Relaxed structures: P42/mnm RuIn3(001) on Fm-3m Rb2PtCl6(100)

1 cell of RuIn3(001) on 1 of Rb2PtCl6(100), with [010] along [011]; the film is strained by −0.8% and −0.8% in the plane and +1.0% along its normal. The learned potential PET-MAD placed the film on the substrate, for up to three pairs of terminations. DFT then relaxed up to 6 Å on each side of the interface, with the rest of the substrate held and the rest of the film rigid, and the same atoms of each slab alone.

The interface (24 Cl, 42 In, 4 Pt, 8 Rb and 14 Ru atoms), relaxed in r2SCAN+rVV10:
92
Lattice="6.9548 0 0 0 6.9548 0 0 0 60.48" pbc="T T F"
Cl 3.47 3.472 7.176
Rb 3.469 6.95 7.495
Pt 3.479 3.473 9.532
Cl 1.82 1.824 9.563
Cl 5.141 1.831 9.552
Cl 1.814 5.113 9.557
Cl 5.136 5.121 9.553
Cl 3.482 3.474 11.863
Rb 0.003 3.474 12.015
Rb 3.479 6.95 12.073
Cl 0 6.952 12.189
Pt 0 0 14.525
Cl 1.65 1.65 14.525
Cl 5.305 1.65 14.525
Cl 1.65 5.305 14.525
Cl 5.305 5.305 14.525
Cl 0 0 16.857
Rb 3.477 0 16.983
Rb 0 3.477 16.983
Cl 3.477 3.477 17.11
Cl 1.828 1.828 19.442
Cl 5.127 1.828 19.442
Pt 3.477 3.477 19.442
Cl 1.828 5.127 19.442
Cl 5.127 5.127 19.442
Rb 0.037 3.42 21.804
Cl 3.453 3.508 21.781
Rb 3.519 6.924 21.961
Cl 0.117 6.72 22.349
Cl 5.29 1.86 24.039
Pt 6.372 6.867 24.541
Cl 0.274 4.778 25.021
Cl 3.491 5.296 25.192
Cl 2.113 2.267 26.215
Cl 5.756 0.117 26.77
Rb 5.174 3.24 26.863
In 1.99 4.97 27.105
In 1.176 0.851 27.987
Ru 1.669 5.795 29.599
In 4.083 6.848 29.594
In 0.518 3.418 29.686
Ru 6.475 0.989 29.963
In 6.379 5.714 31.373
In 1.655 0.933 31.523
In 5.032 2.363 31.627
In 2.916 4.479 31.583
Ru 2.885 2.325 33.377
In 0.496 3.423 33.377
Ru 5.058 4.496 33.379
In 4.043 6.902 33.359
In 5.05 2.333 35.104
In 2.893 4.524 35.094
In 1.596 1.02 35.307
In 6.36 5.819 35.308
Ru 6.376 1.047 37.042
In 0.509 3.42 37.043
Ru 1.581 5.801 37.043
In 3.979 6.897 37.044
In 1.597 1.019 38.778
In 6.366 5.816 38.781
In 5.053 2.332 38.978
In 2.894 4.522 38.992
Ru 2.874 2.341 40.719
In 0.494 3.415 40.719
Ru 5.074 4.502 40.721
In 3.988 6.905 40.716
In 2.893 4.524 42.447
In 5.05 2.333 42.458
In 1.596 1.02 42.661
In 6.36 5.819 42.662
Ru 6.376 1.047 44.395
In 0.509 3.42 44.396
Ru 1.581 5.801 44.396
In 3.979 6.897 44.397
In 1.597 1.019 46.131
In 6.366 5.816 46.134
In 5.053 2.332 46.331
In 2.894 4.522 46.346
Ru 2.884 2.334 48.032
Ru 5.062 4.511 48.034
In 0.488 3.418 48.075
In 3.98 6.897 48.103
In 5.054 2.341 49.776
In 2.873 4.465 49.79
In 1.636 1.079 49.999
In 6.365 5.813 49.981
Ru 1.577 5.864 51.544
Ru 6.31 1.105 51.697
In 0.454 3.541 51.962
In 4.136 6.332 51.987
In 4.278 2.218 52.998
In 1.553 0.92 53.263

The strained slab of P42/mnm RuIn3(001) alone (42 In and 14 Ru atoms), relaxed in r2SCAN+rVV10:
56
Lattice="6.9548 0 0 0 6.9548 0 0 0 38.4" pbc="T T F"
In 1.599 1.19 6.633
In 2.662 3.976 6.727
In 4.082 6.947 7.979
In 0.027 3.581 8.058
Ru 1.574 5.934 8.168
Ru 6.509 0.992 8.326
In 6.334 5.825 9.896
In 1.634 1.142 9.961
In 5.038 2.354 10.103
In 2.876 4.556 10.091
Ru 5.051 4.551 11.841
In 3.997 6.952 11.849
Ru 2.896 2.398 11.866
In 0.496 3.495 11.87
In 5.054 2.389 13.586
In 2.896 4.58 13.575
In 1.6 1.076 13.789
In 6.364 5.875 13.79
Ru 6.38 1.103 15.523
In 0.513 3.475 15.525
Ru 1.584 5.856 15.525
In 3.982 6.952 15.526
In 1.6 1.075 17.259
In 6.37 5.871 17.263
In 5.056 2.388 17.459
In 2.898 4.578 17.474
In 3.991 0.006 19.198
Ru 2.877 2.396 19.201
In 0.497 3.47 19.201
Ru 5.077 4.558 19.203
In 5.054 2.389 20.94
In 2.896 4.58 20.929
In 1.6 1.076 21.142
In 6.364 5.875 21.143
Ru 6.38 1.103 22.877
In 0.513 3.475 22.878
Ru 1.584 5.856 22.878
In 3.982 6.952 22.879
In 1.6 1.075 24.613
In 6.37 5.871 24.616
In 5.056 2.388 24.813
In 2.898 4.578 24.828
Ru 2.888 2.39 26.514
Ru 5.065 4.566 26.516
In 0.492 3.474 26.556
In 3.984 6.953 26.585
In 5.058 2.396 28.258
In 2.876 4.52 28.272
In 1.639 1.135 28.48
In 6.369 5.868 28.463
Ru 1.581 5.919 30.026
Ru 6.314 1.16 30.179
In 0.458 3.596 30.444
In 4.139 6.387 30.469
In 4.281 2.274 31.48
In 1.556 0.976 31.745

The interface (24 Cl, 42 In, 4 Pt, 8 Rb and 14 Ru atoms), relaxed in r2SCAN+rVV10:
92
Lattice="6.9548 0 0 0 6.9548 0 0 0 60.48" pbc="T T F"
Cl 3.47 3.472 6.913
Rb 3.469 6.95 7.232
Cl 1.82 1.824 9.3
Cl 5.141 1.831 9.289
Pt 3.479 3.473 9.269
Cl 1.814 5.113 9.294
Cl 5.136 5.121 9.29
Cl 3.482 3.474 11.599
Rb 0.003 3.474 11.752
Rb 3.479 6.95 11.81
Cl 0 6.952 11.926
Pt 0 0 14.261
Cl 1.65 1.65 14.261
Cl 5.305 1.65 14.261
Cl 1.65 5.305 14.261
Cl 5.305 5.305 14.261
Cl 0 0 16.594
Rb 3.477 0 16.72
Rb 0 3.477 16.72
Cl 3.477 3.477 16.846
Cl 1.828 1.828 19.179
Cl 5.127 1.828 19.179
Pt 3.477 3.477 19.179
Cl 1.828 5.127 19.179
Cl 5.127 5.127 19.179
Cl 3.437 3.483 21.512
Rb 3.603 6.902 21.515
Rb 6.914 3.432 21.687
Cl 0.737 0.45 22.867
Cl 4.622 1.815 23.833
Cl 5.422 5.362 23.91
Pt 6.409 0.284 24.808
Cl 0.439 2.207 25.764
Cl 1.468 5.545 26.035
Rb 4.077 3.63 26.267
Cl 5.115 0.019 26.786
In 6.828 1.544 28.317
In 1.839 6.474 28.308
In 4.244 0.541 29.778
In 0.764 4.055 29.775
Ru 5.219 3.049 30.002
Ru 3.335 4.918 30.011
In 3.085 2.816 31.655
In 5.423 5.153 31.683
In 6.621 1.62 31.853
In 1.889 6.335 31.865
In 4.256 0.515 33.636
Ru 1.847 1.577 33.61
Ru 6.659 6.391 33.634
In 0.772 3.982 33.658
In 1.874 6.379 35.347
In 6.638 1.582 35.358
In 3.169 2.892 35.562
In 5.325 5.083 35.561
In 4.247 0.51 37.297
Ru 5.352 2.908 37.295
In 0.77 3.996 37.296
Ru 3.151 5.067 37.296
In 3.166 2.898 39.034
In 5.324 5.083 39.031
In 6.637 1.584 39.231
In 1.873 6.38 39.246
In 4.256 0.519 40.97
Ru 1.853 1.606 40.974
In 0.765 3.98 40.972
Ru 6.646 6.36 40.972
In 6.638 1.582 42.711
In 1.874 6.379 42.7
In 3.169 2.892 42.915
In 5.325 5.083 42.914
Ru 5.352 2.908 44.648
In 0.77 3.996 44.65
Ru 3.151 5.067 44.65
In 4.247 0.51 44.651
In 3.166 2.898 46.388
In 5.324 5.083 46.384
In 6.637 1.584 46.584
In 1.873 6.38 46.599
In 4.253 0.513 48.327
Ru 1.858 1.589 48.294
In 0.771 3.982 48.311
Ru 6.644 6.378 48.293
In 6.642 1.596 50.044
In 1.86 6.37 50.042
In 3.107 2.849 50.262
In 5.388 5.126 50.264
Ru 5.308 2.928 51.862
Ru 3.193 5.043 51.864
In 4.248 0.509 52.078
In 0.771 3.99 52.086
In 6.699 1.532 53.605
In 1.811 6.43 53.621

The strained slab of P42/mnm RuIn3(001) alone (42 In and 14 Ru atoms), relaxed in r2SCAN+rVV10:
56
Lattice="6.9548 0 0 0 6.9548 0 0 0 38.4" pbc="T T F"
In 6.615 1.6 6.473
In 1.808 6.408 6.474
In 4.212 0.526 8.072
In 0.735 4.003 8.069
Ru 5.234 2.982 8.266
Ru 3.191 5.025 8.266
In 3.071 2.866 9.891
In 5.353 5.14 9.891
In 6.604 1.618 10.092
In 1.821 6.388 10.092
In 4.215 0.53 11.856
Ru 1.816 1.606 11.853
In 0.732 4.001 11.879
Ru 6.61 6.399 11.853
In 6.599 1.6 13.584
In 1.835 6.397 13.573
In 3.131 2.91 13.787
In 5.287 5.101 13.786
In 4.208 0.528 15.523
Ru 5.313 2.926 15.521
In 0.731 4.014 15.522
Ru 3.112 5.085 15.522
In 3.127 2.916 17.26
In 5.285 5.101 17.257
In 6.598 1.603 17.457
In 1.834 6.399 17.472
In 4.217 0.537 19.195
Ru 1.814 1.624 19.2
In 0.726 3.998 19.198
Ru 6.607 6.378 19.198
In 6.599 1.6 20.937
In 1.835 6.397 20.926
In 3.131 2.91 21.141
In 5.287 5.101 21.14
In 4.208 0.528 22.877
Ru 5.313 2.926 22.874
In 0.731 4.014 22.875
Ru 3.112 5.085 22.875
In 3.127 2.916 24.613
In 5.285 5.101 24.61
In 6.598 1.603 24.81
In 1.834 6.399 24.825
Ru 1.819 1.608 26.52
In 0.732 4 26.537
Ru 6.605 6.396 26.518
In 4.214 0.531 26.553
In 6.604 1.614 28.27
In 1.821 6.388 28.268
In 3.069 2.867 28.488
In 5.349 5.144 28.49
Ru 5.269 2.946 30.088
Ru 3.154 5.061 30.09
In 4.209 0.527 30.303
In 0.732 4.008 30.311
In 6.66 1.55 31.831
In 1.772 6.448 31.847
